Relaxed structures: P4/mmm NbRu(101) on Fm-3m CdF2(110)

3 cells of NbRu(101) on 2 of CdF2(110), with [1-1-1] along [001]; the film is strained by +2.2% and −3.7% in the plane and +1.2% along its normal. The learned potential PET-MAD placed the film on the substrate, for up to three pairs of terminations. DFT then relaxed up to 6 Å on each side of the interface, with the rest of the substrate held and the rest of the film rigid, and the same atoms of each slab alone.

The interface (20 Cd, 40 F, 18 Nb and 18 Ru atoms), relaxed in r2SCAN+rVV10:
96
Lattice="0 5.3784 0 -7.6063 0 0 0 0 44.8" pbc="T T F"
F -7.603 1.417 6.93
F -3.8 1.417 6.93
F -3.805 3.964 6.924
F -0.002 3.964 6.924
Cd -5.704 2.69 7.121
Cd -1.9 2.69 7.121
Cd -3.804 5.378 8.771
Cd -0.001 5.378 8.771
F -5.705 1.318 8.903
F -1.901 1.318 8.903
F -5.707 4.059 8.906
F -1.903 4.059 8.906
F -3.804 1.342 10.751
F -0.001 1.342 10.751
Cd -5.706 2.689 10.787
Cd -1.903 2.689 10.787
F -3.805 4.034 10.751
F -0.002 4.034 10.751
Cd -3.803 0 12.652
Cd 0 0 12.652
F -5.705 1.345 12.652
F -1.902 1.345 12.652
F -5.705 4.034 12.652
F -1.902 4.034 12.652
F -3.803 1.345 14.554
F 0 1.345 14.554
Cd -5.705 2.689 14.554
Cd -1.902 2.689 14.554
F -3.803 4.034 14.554
F 0 4.034 14.554
Cd -3.803 0 16.455
Cd 0 0 16.455
F -5.705 1.345 16.455
F -1.902 1.345 16.455
F -5.705 4.034 16.455
F -1.902 4.034 16.455
F -3.803 1.345 18.357
F 0 1.345 18.357
Cd -5.705 2.689 18.357
Cd -1.902 2.689 18.357
F -3.803 4.034 18.357
F 0 4.034 18.357
F -1.886 4.046 20.239
Cd -3.831 5.374 20.233
Cd -7.579 0.005 20.262
F -1.92 1.318 20.263
F -5.697 1.374 20.278
F -5.716 4.036 20.278
Cd -1.941 2.662 22.041
F -3.781 4.1 22.139
F -7.563 1.185 22.232
F -3.86 1.375 22.213
Cd -5.689 2.711 22.204
F -7.603 3.858 22.154
Cd -0.66 5.017 23.971
Cd -3.574 0.164 24.068
F -1.489 2.16 24.172
F -5.947 4.868 24.18
F -4.077 2.991 24.386
F -6.763 1.717 25.025
Nb -1.125 1.83 26.187
Nb -3.594 3.509 26.255
Nb -6.055 5.353 26.253
Ru -3.525 0.855 26.722
Ru -6.081 2.853 26.717
Ru -1.089 4.479 26.66
Ru -7.405 0.861 28.683
Nb -4.879 1.778 28.71
Ru -2.334 2.656 28.711
Nb -7.425 3.544 28.706
Ru -4.877 4.465 28.721
Nb -2.329 5.345 28.747
Ru -3.588 0.904 30.862
Ru -6.126 2.697 30.854
Ru -1.046 4.493 30.872
Nb -6.114 0.021 31.088
Nb -1.041 1.807 31.104
Nb -3.578 3.601 31.104
Nb -2.021 0.453 33.3
Ru -7.092 1.35 33.3
Nb -4.557 2.246 33.3
Ru -2.021 3.143 33.3
Nb -7.092 4.039 33.3
Ru -4.557 4.935 33.3
Nb -5.799 0.488 35.561
Ru -3.263 1.386 35.642
Nb -0.728 2.28 35.561
Ru -5.798 3.179 35.642
Nb -3.263 4.073 35.561
Ru -0.727 4.972 35.642
Ru -7.065 1.389 37.67
Ru -1.994 3.182 37.67
Ru -4.529 4.975 37.67
Nb -1.998 0.491 37.899
Nb -4.533 2.284 37.899
Nb -7.069 4.077 37.899

The strained slab of P4/mmm NbRu(101) alone (18 Nb and 18 Ru atoms), relaxed in r2SCAN+rVV10:
36
Lattice="0 5.3784 0 -7.6063 0 0 0 0 25.6" pbc="T T F"
Nb -1.339 1.345 6.989
Nb -3.875 3.138 6.989
Nb -6.41 4.931 6.989
Ru -3.887 0.441 7.256
Ru -6.422 2.234 7.256
Ru -1.351 4.027 7.256
Ru -0.088 0.427 9.207
Ru -2.623 2.219 9.207
Ru -5.158 4.012 9.207
Nb -5.142 1.352 9.401
Nb -0.071 3.145 9.401
Nb -2.607 4.937 9.4
Nb -1.052 1.739 11.547
Nb -3.588 3.532 11.547
Nb -6.124 5.323 11.547
Ru -3.561 0.879 11.834
Ru -6.096 2.671 11.835
Ru -1.027 4.465 11.835
Nb -2.275 0.018 13.949
Ru -7.346 0.915 13.949
Nb -4.811 1.811 13.949
Ru -2.275 2.708 13.949
Nb -7.346 3.604 13.949
Ru -4.811 4.501 13.949
Nb -6.052 0.053 16.209
Nb -0.982 1.846 16.209
Nb -3.517 3.639 16.209
Ru -3.517 0.952 16.291
Ru -6.052 2.744 16.291
Ru -0.981 4.537 16.291
Ru -7.319 0.954 18.319
Ru -2.248 2.747 18.319
Ru -4.783 4.54 18.319
Nb -2.252 0.057 18.547
Nb -4.787 1.849 18.547
Nb -7.323 3.642 18.547
